Relaxed crystal structures

Li2VO2F (Cmcm), relaxed in r2SCAN+U:
{"group": "Cmcm", "cell": {"a": 3.953, "b": 13.036, "c": 4.009}, "sites": [["V", "4c", 0, 0.0819, 0.25], ["F", "4c", 0, 0.2426, 0.25], ["Li", "4c", 0, 0.4243, 0.25], ["O", "4c", 0, 0.5888, 0.25], ["Li", "4c", 0, 0.7441, 0.25], ["O", "4c", 0, 0.9221, 0.25]]}

VO2F (P21/m), no spin, relaxed in r2SCAN+U:
{"group": "P2_1/m", "cell": {"a": 4.345, "b": 3.562, "c": 6.844, "beta": 108.95}, "sites": [["V", "2e", 0.2025, 0.25, 0.1784], ["F", "2e", 0.2232, 0.25, 0.4351], ["O", "2e", 0.5651, 0.25, 0.1819], ["O", "2e", 0.9342, 0.25, 0.8792]]}

Li2CuVO4 (Pc), relaxed in r2SCAN+U:
{"group": "Pn", "cell": {"a": 6.275, "b": 5.414, "c": 5.089, "beta": 89.59}, "sites": [["Cu", "2a", 0.248, 0.3342, 0.987], ["Li", "2a", 0.7563, 0.3306, 0.9766], ["Li", "2a", 0.5062, 0.8316, 0.9764], ["V", "2a", 0.0075, 0.8297, -0.0183], ["O", "2a", 0.2352, 0.6834, 0.864], ["O", "2a", 0.7802, 0.6758, 0.8767], ["O", "2a", 1.0005, 0.1302, 0.8653], ["O", "2a", 0.5104, 0.1669, 0.8209]]}

Li2CuVO4 (Pmn21), relaxed in r2SCAN+U:
{"group": "Pmn2_1", "cell": {"a": 6.285, "b": 5.403, "c": 5.084}, "sites": [["Li", "4b", 0.2497, 0.3335, 0.992], ["Cu", "2a", 0.5, 0.8226, 0.9981], ["V", "2a", 0, 0.8306, -0.004], ["O", "4b", 0.2247, 0.6793, 0.88], ["O", "2a", 0, 0.1361, 0.891], ["O", "2a", 0.5, 0.1812, 0.8347]]}

CuVO4 (Imma), no spin, relaxed in r2SCAN+U:
{"group": "Imma", "cell": {"a": 6.125, "b": 5.594, "c": 7.613}, "sites": [["Cu", "4a", 0, 0, 0], ["V", "4e", 0, 0.25, 0.4614], ["O", "8h", 0, 0.0094, 0.3333], ["O", "8i", 0.1924, 0.25, -0.0161]]}

Li2CuVO4 (Pna21), relaxed in r2SCAN+U:
{"group": "Pna2_1", "cell": {"a": 10.852, "b": 6.269, "c": 5.09}, "sites": [["Cu", "4a", 0.167, 0.4956, 0.255], ["Li", "4a", 0.1654, 0.0025, 0.2473], ["Li", "4a", 0.416, 0.7512, 0.2466], ["V", "4a", 0.4148, 0.2517, 0.2517], ["O", "4a", 0.3412, 0.4792, 0.1359], ["O", "4a", 0.3383, 0.0237, 0.1452], ["O", "4a", 0.5647, 0.2523, 0.1355], ["O", "4a", 0.4168, 0.2566, 0.591]]}

Li2CuVO4 (Pna21), relaxed in r2SCANh:
{"group": "Pna2_1", "cell": {"a": 10.844, "b": 6.257, "c": 5.085}, "sites": [["Cu", "4a", 0.1669, 0.4964, 0.255], ["Li", "4a", 0.1653, 0.0031, 0.2462], ["Li", "4a", 0.4164, 0.7512, 0.2456], ["V", "4a", 0.4149, 0.2523, 0.2505], ["O", "4a", 0.3422, 0.4784, 0.1342], ["O", "4a", 0.3387, 0.025, 0.1479], ["O", "4a", 0.5635, 0.2531, 0.1337], ["O", "4a", 0.4174, 0.2589, 0.5874]]}

Li2MnVO4F (Pnma), relaxed in r2SCAN+U:
{"group": "Pnma", "cell": {"a": 10.961, "b": 6.599, "c": 11.359}, "sites": [["Li", "8d", 0.2366, -0.0001, 0.331], ["Li", "4c", 0.0349, 0.25, 0.2745], ["Li", "4c", 0.2717, 0.25, 0.5805], ["Mn", "4a", 0, 0, 0], ["Mn", "4b", 0, 0, 0.5], ["V", "4c", 0.02, 0.25, 0.743], ["V", "4c", 0.2435, 0.25, 0.0818], ["O", "4c", 0.1772, 0.25, 0.7447], ["O", "8d", 0.1902, 0.0379, 0.0091], ["O", "4c", 0.2168, 0.25, 0.2302], ["O", "4c", 0.3982, 0.25, 0.0616], ["O", "4c", 0.9682, 0.25, 0.8858], ["O", "8d", 0.9553, 0.0426, 0.676], ["F", "4c", 0.1275, 0.25, 0.4943], ["F", "4c", 0.9724, 0.25, 0.1236]]}

CuPO4 (Pnma), relaxed in r2SCAN+U:
{"group": "Pnma", "cell": {"a": 9.81, "b": 5.933, "c": 5.326}, "sites": [["Cu", "4c", 0.1866, 0.25, 0.1251], ["P", "4c", 0.3853, 0.25, 0.5413], ["O", "4c", 0.0406, 0.25, 0.9192], ["O", "4c", 0.3594, 0.25, 0.2575], ["O", "8d", 0.1814, 0.5527, 0.1843]]}

Li16Cu8V7O28(PO4) (P1), relaxed in r2SCAN+U:
{"group": "P1", "cell": {"a": 10.821, "b": 6.251, "c": 10.162, "alpha": 90.01, "beta": 90.01, "gamma": 90.05}, "sites": [["Cu", "1a", 0.167, 0.496, 0.1275], ["Cu", "1a", 0.1747, 0.4949, 0.6251], ["Cu", "1a", 0.8397, 0.5002, 0.3747], ["Cu", "1a", 0.8386, 0.5029, 0.8741], ["Cu", "1a", 0.6765, -0.016, 0.1266], ["Cu", "1a", 0.6716, 0.001, 0.625], ["Cu", "1a", 0.3375, 0.98, 0.3731], ["Cu", "1a", 0.3404, 0.9925, 0.8713], ["Li", "1a", 0.1761, 0.0089, 0.1211], ["Li", "1a", 0.1721, 0.0006, 0.6201], ["Li", "1a", 0.8408, 0.9945, 0.3714], ["Li", "1a", 0.8407, 0.9941, 0.8698], ["Li", "1a", 0.6671, 0.4873, 0.1213], ["Li", "1a", 0.671, 0.4918, 0.6204], ["Li", "1a", 0.3425, 0.4918, 0.3648], ["Li", "1a", 0.3424, 0.4905, 0.8752], ["Li", "1a", 0.4222, 0.7458, 0.1204], ["Li", "1a", 0.421, 0.7449, 0.6203], ["Li", "1a", 0.5874, 0.2443, 0.3644], ["Li", "1a", 0.5865, 0.243, 0.8747], ["Li", "1a", 0.9228, 0.7462, 0.12], ["Li", "1a", 0.9227, 0.7461, 0.6211], ["Li", "1a", 0.09, 0.249, 0.3709], ["Li", "1a", 0.0906, 0.2498, 0.8694], ["P", "1a", 0.422, 0.2481, 0.1226], ["V", "1a", 0.4212, 0.2465, 0.6204], ["V", "1a", 0.5916, 0.7439, 0.3729], ["V", "1a", 0.5908, 0.743, 0.8735], ["V", "1a", 0.9207, 0.2459, 0.1219], ["V", "1a", 0.921, 0.2457, 0.6231], ["V", "1a", 0.0921, 0.7492, 0.3727], ["V", "1a", 0.0941, 0.7503, 0.8735], ["O", "1a", 0.3549, 0.4506, 0.0696], ["O", "1a", 0.3476, 0.4732, 0.5606], ["O", "1a", 0.6654, 0.5161, 0.315], ["O", "1a", 0.6638, 0.5139, 0.8158], ["O", "1a", 0.8468, 0.0179, 0.0634], ["O", "1a", 0.847, 0.0174, 0.5658], ["O", "1a", 0.1644, 0.9787, 0.314], ["O", "1a", 0.1666, 0.9791, 0.8147], ["O", "1a", 0.3529, 0.0428, 0.0769], ["O", "1a", 0.3447, 0.0183, 0.5665], ["O", "1a", 0.6678, 0.9738, 0.3206], ["O", "1a", 0.6668, 0.9726, 0.8201], ["O", "1a", 0.8424, 0.4734, 0.0698], ["O", "1a", 0.8444, 0.4742, 0.5701], ["O", "1a", 0.1693, 0.5202, 0.3203], ["O", "1a", 0.1706, 0.5213, 0.8204], ["O", "1a", 0.556, 0.2483, 0.0689], ["O", "1a", 0.5707, 0.2478, 0.5601], ["O", "1a", 0.4418, 0.7404, 0.313], ["O", "1a", 0.4398, 0.7408, 0.8168], ["O", "1a", 0.0708, 0.2457, 0.0626], ["O", "1a", 0.0713, 0.2457, 0.565], ["O", "1a", 0.9417, 0.7491, 0.3147], ["O", "1a", 0.9433, 0.7493, 0.8163], ["O", "1a", 0.4236, 0.2524, 0.2749], ["O", "1a", 0.4236, 0.2521, 0.7904], ["O", "1a", 0.5886, 0.7383, 0.5429], ["O", "1a", 0.588, 0.7368, 0.0433], ["O", "1a", 0.9233, 0.2396, 0.2919], ["O", "1a", 0.9233, 0.2409, 0.793], ["O", "1a", 0.0896, 0.7546, 0.5427], ["O", "1a", 0.0938, 0.7586, 0.0437]]}

CuVO4 (P21/m), relaxed in r2SCAN+U:
{"group": "P2_1/m", "cell": {"a": 9.154, "b": 5.965, "c": 4.886, "beta": 94.35}, "sites": [["Cu", "2a", 0, 0, 0], ["Cu", "2d", 0.5, 0, 0.5], ["V", "2e", 0.7964, 0.25, 0.4879], ["V", "2e", 0.3059, 0.25, 0.8974], ["O", "2e", 0.8925, 0.25, 0.1767], ["O", "2e", 0.5963, 0.25, 0.6431], ["O", "2e", 0.3709, 0.25, 0.2162], ["O", "2e", 0.1136, 0.25, 0.8785], ["O", "4f", 0.1324, 0.9645, 0.332], ["O", "4f", 0.3559, 0.0008, 0.7418]]}

Li2CuVO4 (I-42m), relaxed in r2SCAN+U:
{"group": "I-42m", "cell": {"a": 4.444, "c": 8.693}, "sites": [["V", "2a", 0, 0, 0], ["Cu", "2b", 0, 0, 0.5], ["Li", "4d", 0, 0.5, 0.25], ["O", "8i", 0.2229, 0.2229, 0.1171]]}
